Relaxed structures: R-3m NaInSe2(11-20) on P42/mnm SnO2(100)

2 cells of NaInSe2(11-20) on 6 of SnO2(100), with [2-201] along [01-2]; the film is strained by −0.1% and −3.8% in the plane and +1.5% along its normal. The learned potential PET-MAD placed the film on the substrate, for up to three pairs of terminations. DFT then relaxed up to 6 Å on each side of the interface, with the rest of the substrate held and the rest of the film rigid, and the same atoms of each slab alone.

The interface (24 In, 24 Na, 96 O, 48 Se and 48 Sn atoms), relaxed in r2SCAN+rVV10:
240
Lattice="6.4097 4.7519 0 -6.4097 9.5039 0 0 0 56" pbc="T T F"
O -0.001 1.725 6.534
O -3.206 6.477 6.534
O -0.001 6.477 6.534
O 3.204 6.477 6.534
O -3.206 11.229 6.534
O -0.001 11.229 6.534
Sn 1.601 2.321 7.568
Sn -1.603 7.073 7.568
Sn 1.601 7.073 7.568
Sn 4.806 7.073 7.568
Sn -1.603 11.825 7.568
Sn 1.601 11.825 7.568
O 0 3.425 8.427
O 3.205 3.425 8.427
O -3.205 8.177 8.427
O 0 8.177 8.427
O 3.205 8.177 8.427
O 0 12.929 8.427
O -1.604 5.725 9.085
O 1.601 5.725 9.085
O 4.806 5.725 9.085
O -4.809 10.477 9.085
O -1.604 10.477 9.085
O 1.601 10.477 9.085
Sn -0.001 0.005 9.97
Sn -3.206 4.757 9.97
Sn -0.001 4.757 9.97
Sn 3.203 4.757 9.97
Sn -3.206 9.509 9.97
Sn -0.001 9.509 9.97
O -1.604 3.822 10.878
O 1.601 3.822 10.878
O 4.806 3.822 10.878
O -4.809 8.574 10.878
O -1.604 8.574 10.878
O 1.601 8.574 10.878
O 0 1.451 11.429
O -3.205 6.203 11.429
O 0 6.203 11.429
O 3.205 6.203 11.429
O -3.205 10.955 11.429
O 0 10.955 11.429
Sn -1.602 2.376 12.342
Sn 1.602 2.376 12.342
Sn -4.807 7.128 12.342
Sn -1.602 7.128 12.342
Sn 1.602 7.128 12.342
Sn -1.602 11.88 12.342
O 0 3.3 13.265
O 3.205 3.3 13.265
O -3.205 8.052 13.265
O 0 8.052 13.265
O 3.205 8.052 13.265
O 0 12.803 13.265
O -1.602 5.676 13.794
O 1.602 5.676 13.794
O 4.807 5.676 13.794
O -4.807 10.427 13.794
O -1.602 10.427 13.794
O 1.602 10.427 13.794
Sn 0 0 14.718
Sn -3.205 4.752 14.718
Sn 0 4.752 14.718
Sn 3.205 4.752 14.718
Sn -3.205 9.504 14.718
Sn 0 9.504 14.718
O -1.602 3.828 15.641
O 1.602 3.828 15.641
O 4.807 3.828 15.641
O -4.807 8.58 15.641
O -1.602 8.58 15.641
O 1.602 8.58 15.641
O 0 1.452 16.17
O -3.205 6.204 16.17
O 0 6.204 16.17
O 3.205 6.204 16.17
O -3.205 10.956 16.17
O 0 10.956 16.17
Sn -1.602 2.376 17.094
Sn 1.602 2.376 17.094
Sn -4.807 7.128 17.094
Sn -1.602 7.128 17.094
Sn 1.602 7.128 17.094
Sn -1.602 11.88 17.094
O 0 3.3 18.017
O 3.205 3.3 18.017
O -3.205 8.052 18.017
O 0 8.052 18.017
O 3.205 8.052 18.017
O 0 12.803 18.017
O -1.602 5.676 18.546
O 1.602 5.676 18.546
O 4.807 5.676 18.546
O -4.807 10.427 18.546
O -1.602 10.427 18.546
O 1.602 10.427 18.546
Sn 0 0 19.47
Sn -3.205 4.752 19.47
Sn 0 4.752 19.47
Sn 3.205 4.752 19.47
Sn -3.205 9.504 19.47
Sn 0 9.504 19.47
O -1.599 3.832 20.395
O 1.602 3.802 20.362
O 4.809 3.814 20.359
O -4.811 8.578 20.38
O -1.602 8.554 20.354
O 1.602 8.566 20.367
O -3.232 6.183 20.935
O 0.021 6.17 20.939
O 0.01 10.949 20.936
O -0.026 1.428 20.977
O 3.24 6.181 20.971
O -3.215 10.918 20.959
Sn 1.574 2.361 21.835
Sn -1.608 7.082 21.787
Sn 1.632 7.143 21.835
Sn -1.587 11.912 21.816
Sn -1.594 2.438 21.915
Sn -4.818 7.155 21.857
O -0.033 8.071 22.648
O 3.174 3.329 22.652
O -3.172 8.11 22.669
O 3.198 8.168 22.717
O 0.01 12.909 22.728
O 0.043 3.397 22.759
O -1.576 10.518 23.281
O -1.637 5.829 23.42
O 1.624 5.783 23.358
O 1.584 10.595 23.42
O 4.813 5.849 23.476
O -4.811 10.554 23.492
Sn 3.219 4.67 24.117
Sn 0.014 9.42 24.109
Sn -3.169 9.477 24.12
Sn -0.03 4.828 24.276
Sn 3.191 9.476 24.341
Sn -0.009 14.181 24.375
O 4.734 3.761 25.008
O 1.529 8.55 25.018
O -1.555 3.826 25.11
O -4.651 8.529 25.133
O 1.62 4.131 25.278
O -1.6 8.996 25.284
Se 0.105 6.661 26.742
Se -3.469 5.699 26.892
Se 0.045 0.579 27.113
Na -1.734 2.886 27.069
In -4.744 7.966 27.243
Na -1.4 9.871 27.265
Se 3.305 2.67 27.408
In 1.661 4.672 27.429
Na 1.572 8.63 28.78
In -1.546 6.247 28.885
In 4.838 3.963 29.069
Se 3.198 6.169 29.108
Se -3.022 8.599 29.149
Se 0.144 11.328 29.086
Na 1.657 1.541 29.295
Se -0.103 3.914 29.255
Se -3.144 5.283 31.046
Se -0.001 7.349 31.02
Se 0.026 0.191 31.12
In 1.601 5.15 31.146
In -4.731 7.472 31.149
Na -1.52 9.96 31.147
Na -1.641 2.695 31.22
Se 3.257 2.953 31.208
Na 1.626 1.573 33.141
In 4.832 3.948 33.142
Se 0.056 4.096 33.141
Se 3.195 6.178 33.142
In -1.577 6.324 33.142
Se -3.214 8.554 33.142
Na 1.626 8.701 33.141
Se 0.056 11.224 33.141
Se -0.01 0.238 35.162
Na -1.579 2.761 35.161
Se 3.26 2.908 35.161
In 1.627 5.136 35.161
Se -3.149 5.284 35.161
Se -0.009 7.366 35.162
In -4.782 7.512 35.161
Na -1.579 9.889 35.161
Na 1.626 1.573 37.181
In 4.832 3.948 37.181
Se 0.056 4.096 37.181
Se 3.195 6.178 37.181
In -1.577 6.324 37.181
Se -3.214 8.554 37.181
Na 1.626 8.701 37.181
Se 0.056 11.224 37.181
Se -0.01 0.238 39.201
Na -1.579 2.761 39.2
Se 3.26 2.908 39.2
In 1.627 5.136 39.201
Se -3.149 5.284 39.2
Se -0.009 7.366 39.201
In -4.782 7.512 39.201
Na -1.579 9.889 39.2
Na 1.626 1.573 41.22
In 4.832 3.948 41.22
Se 0.056 4.096 41.22
Se 3.195 6.178 41.221
In -1.577 6.324 41.22
Se -3.214 8.554 41.221
Na 1.626 8.701 41.22
Se 0.056 11.224 41.22
Se -0.01 0.238 43.24
Na -1.579 2.761 43.24
Se 3.26 2.908 43.24
In 1.627 5.136 43.24
Se -3.149 5.284 43.24
Se -0.009 7.366 43.24
In -4.782 7.512 43.24
Na -1.579 9.889 43.24
Na 1.627 1.57 45.137
Na 1.627 8.698 45.137
In 4.832 3.947 45.201
In -1.578 6.323 45.201
Se 0.021 4.164 45.304
Se 3.231 6.106 45.307
Se -3.178 8.482 45.307
Se 0.021 11.292 45.304
Se 0.154 0.316 47.217
Se 3.098 2.822 47.216
Se -3.312 5.198 47.216
Se 0.154 7.444 47.217
Na -1.576 2.758 47.438
Na -1.576 9.886 47.438
In 1.627 5.135 47.501
In -4.783 7.511 47.501
In 4.832 3.943 48.843
In -1.578 6.32 48.843
Na 1.631 1.563 49.341
Na 1.631 8.691 49.341
Se -0.097 4.312 49.456
Se 3.354 5.954 49.456
Se -3.056 8.33 49.456
Se -0.097 11.44 49.456

The strained slab of R-3m NaInSe2(11-20) alone (24 In, 24 Na and 48 Se atoms), relaxed in r2SCAN+rVV10:
96
Lattice="6.4097 4.7519 0 -6.4097 9.5039 0 0 0 35.84" pbc="T T F"
Na -1.588 2.819 6.724
Se 3.114 3.18 6.657
Se -3.295 5.555 6.659
Se 0.147 7.184 6.659
Se -6.263 9.559 6.657
Na -1.563 9.919 6.724
In 1.63 5.181 7.266
In -4.78 7.557 7.266
In 4.835 3.993 8.625
In -1.574 6.37 8.628
Na 1.63 1.618 8.659
Na 1.631 8.746 8.664
Se -0.099 4.047 8.891
Se 3.358 6.316 8.891
Se -3.051 8.692 8.891
Se -0.099 11.174 8.891
Se 0.026 0.226 10.806
Se 3.231 3.013 10.806
Se -3.179 5.39 10.807
Se 0.027 7.354 10.807
In 1.63 5.183 10.902
In -4.781 7.56 10.902
Na -1.577 2.808 10.974
Na -1.574 9.933 10.974
Na 1.628 1.621 12.872
In 4.834 3.996 12.872
Se 0.058 4.144 12.872
Se 3.197 6.226 12.873
In -1.575 6.372 12.872
Se -3.212 8.602 12.873
Na 1.628 8.749 12.872
Se 0.058 11.272 12.872
Se -0.007 0.286 14.892
Na -1.577 2.809 14.892
Se 3.263 2.956 14.892
In 1.63 5.184 14.892
Se -3.147 5.332 14.892
Se -0.007 7.414 14.892
In -4.78 7.56 14.892
Na -1.577 9.937 14.892
Na 1.628 1.621 16.911
In 4.834 3.996 16.912
Se 0.058 4.144 16.911
Se 3.197 6.226 16.912
In -1.575 6.372 16.912
Se -3.212 8.602 16.912
Na 1.628 8.749 16.911
Se 0.058 11.272 16.911
Se -0.007 0.286 18.931
Na -1.577 2.809 18.931
Se 3.263 2.956 18.931
In 1.63 5.184 18.931
Se -3.147 5.332 18.931
Se -0.007 7.414 18.931
In -4.78 7.56 18.931
Na -1.577 9.937 18.931
Na 1.628 1.621 20.951
In 4.834 3.996 20.951
Se 0.058 4.144 20.951
Se 3.197 6.226 20.951
In -1.575 6.372 20.951
Se -3.212 8.602 20.951
Na 1.628 8.749 20.951
Se 0.058 11.272 20.951
Se -0.007 0.286 22.971
Na -1.577 2.809 22.97
Se 3.263 2.956 22.97
In 1.63 5.184 22.971
Se -3.147 5.332 22.97
Se -0.007 7.414 22.971
In -4.78 7.56 22.971
Na -1.577 9.937 22.97
Na 1.629 1.617 24.868
In 4.834 3.995 24.932
In -1.576 6.371 24.932
Na 1.629 8.746 24.868
Se 0.023 4.212 25.035
Se 3.233 6.154 25.037
Se -3.176 8.53 25.037
Se 0.023 11.34 25.035
Se 0.156 0.364 26.948
Se 3.1 2.87 26.946
Se -3.309 5.246 26.946
Se 0.156 7.492 26.948
Na -1.574 2.806 27.168
In 1.629 5.183 27.231
In -4.781 7.559 27.231
Na -1.574 9.934 27.168
In 4.834 3.992 28.573
In -1.576 6.368 28.573
Na 1.633 1.611 29.072
Na 1.633 8.739 29.072
Se -0.095 4.36 29.186
Se 3.356 6.002 29.187
Se -3.054 8.378 29.187
Se -0.095 11.488 29.186
